Relaxed crystal structures

Fe3GaSe2 (P63/mmc), relaxed in r2SCAN:
{"group": "P6_3/mmc", "cell": {"a": 4.012, "c": 15.943}, "sites": [["Fe", "4e", 0, 0, 0.1638], ["Fe", "2c", "1/3", "2/3", 0.25], ["Ga", "2d", "1/3", "2/3", 0.75], ["Se", "4f", "1/3", "2/3", 0.099]]}

Cu3Fe3Ga2Te8 (P-4), relaxed in r2SCAN:
{"group": "P-4", "cell": {"a": 6.009, "c": 12.069}, "sites": [["Fe", "1a", 0, 0, 0], ["Fe", "2g", 0, 0.5, 0.7475], ["Cu", "1d", 0.5, 0.5, 0.5], ["Cu", "2g", 0, 0.5, 0.2527], ["Ga", "1b", 0, 0, 0.5], ["Ga", "1c", 0.5, 0.5, 0], ["Te", "4h", 0.2447, 0.2499, 0.1283], ["Te", "4h", 0.2537, 0.7427, 0.3741]]}

Cu3Fe3Ga2Se8 (P-4), relaxed in r2SCAN:
{"group": "P-4", "cell": {"a": 5.587, "c": 11.188}, "sites": [["Fe", "1a", 0, 0, 0], ["Fe", "2g", 0, 0.5, 0.7471], ["Cu", "1d", 0.5, 0.5, 0.5], ["Cu", "2g", 0, 0.5, 0.2531], ["Ga", "1b", 0, 0, 0.5], ["Ga", "1c", 0.5, 0.5, 0], ["Se", "4h", 0.249, 0.251, 0.1265], ["Se", "4h", 0.2514, 0.7484, 0.3749]]}

Ag3Fe3Ga2Se8 (P-4), relaxed in r2SCAN:
{"group": "P-4", "cell": {"a": 5.82, "c": 11.38}, "sites": [["Fe", "1a", 0, 0, 0], ["Fe", "2g", 0, 0.5, 0.7515], ["Ag", "1d", 0.5, 0.5, 0.5], ["Ag", "2g", 0, 0.5, 0.2495], ["Ga", "1b", 0, 0, 0.5], ["Ga", "1c", 0.5, 0.5, 0], ["Se", "4h", 0.2673, 0.2373, 0.1174], ["Se", "4h", 0.252, 0.7821, 0.3728]]}

Li3Fe3Ga2Se8 (P-4), relaxed in r2SCAN:
{"group": "P-4", "cell": {"a": 5.741, "c": 11.188}, "sites": [["Fe", "1a", 0, 0, 0], ["Fe", "2g", 0, 0.5, 0.7482], ["Li", "1d", 0.5, 0.5, 0.5], ["Li", "2g", 0, 0.5, 0.2536], ["Ga", "1b", 0, 0, 0.5], ["Ga", "1c", 0.5, 0.5, 0], ["Se", "4h", 0.2599, 0.244, 0.1219], ["Se", "4h", 0.2509, 0.7676, 0.3736]]}

Ag5Fe4Ga3Se12 (I-4), relaxed in r2SCAN:
{"group": "I-4", "cell": {"a": 5.862, "c": 33.893}, "sites": [["Fe", "2a", 0, 0, 0], ["Fe", "4f", 0, 0.5, 0.9176], ["Fe", "2c", 0, 0.5, 0.25], ["Ga", "2b", 0, 0, 0.5], ["Ga", "4e", 0, 0, 0.1658], ["Ag", "4f", 0, 0.5, 0.0832], ["Ag", "4e", 0, 0, 0.6668], ["Ag", "2d", 0, 0.5, 0.75], ["Se", "8g", 0.2673, 0.2377, 0.0391], ["Se", "8g", 0.2534, 0.7819, 0.1239], ["Se", "8g", 0.2163, 0.25, 0.2083]]}

FePtGa2 (P21), relaxed in r2SCAN:
{"group": "P2_1", "cell": {"a": 4.887, "b": 4.786, "c": 4.88, "beta": 89.56}, "sites": [["Pt", "2a", 0.1441, 0.14, 0.8797], ["Fe", "2a", 0.3757, 0.8596, 0.4055], ["Ga", "2a", 0.8353, 0.8421, 0.6013], ["Ga", "2a", 0.6481, 0.156, 0.0906]]}

Ag5Fe4Ga3Se12 (C2), relaxed in r2SCAN:
{"group": "I2", "cell": {"a": 5.901, "b": 33.459, "c": 5.883, "beta": 89.98}, "sites": [["Fe", "2a", 0, 0, 0], ["Fe", "2a", 0, 0.5007, 0], ["Fe", "2a", 0, 0.1652, 0], ["Fe", "2b", 0.5, 0.7497, 0], ["Ga", "2b", 0.5, 0.0832, 0], ["Ga", "2a", 0, 0.8344, 0], ["Ga", "2b", 0.5, 0.4173, 0], ["Ag", "2b", 0.5, 0.5817, 0], ["Ag", "2a", 0, 0.6693, 0], ["Ag", "2b", 0.5, 0.2488, 0], ["Ag", "2a", 0, 0.331, 0], ["Ag", "2b", 0.5, 0.9197, 0], ["Se", "4c", 0.2681, 0.0394, 0.2332], ["Se", "4c", 0.2537, 0.1251, 0.7757], ["Se", "4c", 0.2042, 0.2081, 0.2469], ["Se", "4c", 0.7464, 0.291, 0.2851], ["Se", "4c", 0.2728, 0.3755, 0.2476], ["Se", "4c", 0.7342, 0.4612, 0.2291]]}

Ag5Fe4Ga3Se12 (P1), relaxed in r2SCAN:
{"group": "P1", "cell": {"a": 8.267, "b": 20.88, "c": 6.752, "alpha": 90.02, "beta": 90.02, "gamma": 89.97}, "sites": [["Fe", "1a", 0, 0, 0], ["Fe", "1a", 0.5078, 0.0031, 0.003], ["Fe", "1a", 0.0077, 0.89, 0.5024], ["Fe", "1a", 0.4986, 0.8919, 0.4993], ["Fe", "1a", 0.5193, 0.3363, 0.0163], ["Fe", "1a", 0.0173, 0.2195, 0.5116], ["Fe", "1a", 0.7751, 0.5039, 0.0101], ["Fe", "1a", 0.2698, 0.3861, 0.5163], ["Ga", "1a", 0.7695, 0.1719, 0.0096], ["Ga", "1a", 0.2518, 0.0526, 0.5034], ["Ga", "1a", 0.5232, 0.6733, 0.0053], ["Ga", "1a", 0.027, 0.5535, 0.5078], ["Ga", "1a", 0.7515, 0.8406, 0.0042], ["Ga", "1a", 0.2744, 0.7196, 0.5067], ["Ag", "1a", 0.2668, 0.1583, 0.0143], ["Ag", "1a", 0.7577, 0.0561, 0.5182], ["Ag", "1a", 0.0135, 0.3353, 0.0209], ["Ag", "1a", 0.5202, 0.2264, 0.5187], ["Ag", "1a", 0.2791, 0.4982, 0.0125], ["Ag", "1a", 0.7758, 0.3899, 0.5199], ["Ag", "1a", 0.0262, 0.6627, 0.0175], ["Ag", "1a", 0.5234, 0.5581, 0.5168], ["Ag", "1a", 0.2591, 0.8377, 0.0194], ["Ag", "1a", 0.77, 0.7349, 0.513], ["Se", "1a", 0.0178, 0.9987, 0.3649], ["Se", "1a", 0.4931, 1.0019, 0.3682], ["Se", "1a", 0.2568, 0.1633, 0.4034], ["Se", "1a", 0.7809, 0.1737, 0.3684], ["Se", "1a", 0.0392, 0.3279, 0.4077], ["Se", "1a", 0.5042, 0.343, 0.3653], ["Se", "1a", 0.2626, 0.4954, 0.4011], ["Se", "1a", 0.7881, 0.5065, 0.3644], ["Se", "1a", 0.0295, 0.6654, 0.4058], ["Se", "1a", 0.5145, 0.6744, 0.3654], ["Se", "1a", 0.2537, 0.8317, 0.4089], ["Se", "1a", 0.753, 0.851, 0.3632], ["Se", "1a", 0.253, 0.0421, 0.8631], ["Se", "1a", 0.755, 0.0599, 0.9092], ["Se", "1a", 1.0084, 0.2185, 0.8672], ["Se", "1a", 0.5263, 0.2262, 0.9072], ["Se", "1a", 0.2862, 0.3805, 0.8652], ["Se", "1a", 0.7486, 0.3955, 0.9071], ["Se", "1a", 1.0127, 0.5476, 0.8648], ["Se", "1a", 0.5395, 0.5625, 0.9028], ["Se", "1a", 0.2825, 0.7196, 0.8669], ["Se", "1a", 0.765, 0.7294, 0.9027], ["Se", "1a", 0.9931, 0.8901, 0.8675], ["Se", "1a", 0.5181, 0.8943, 0.8643]]}
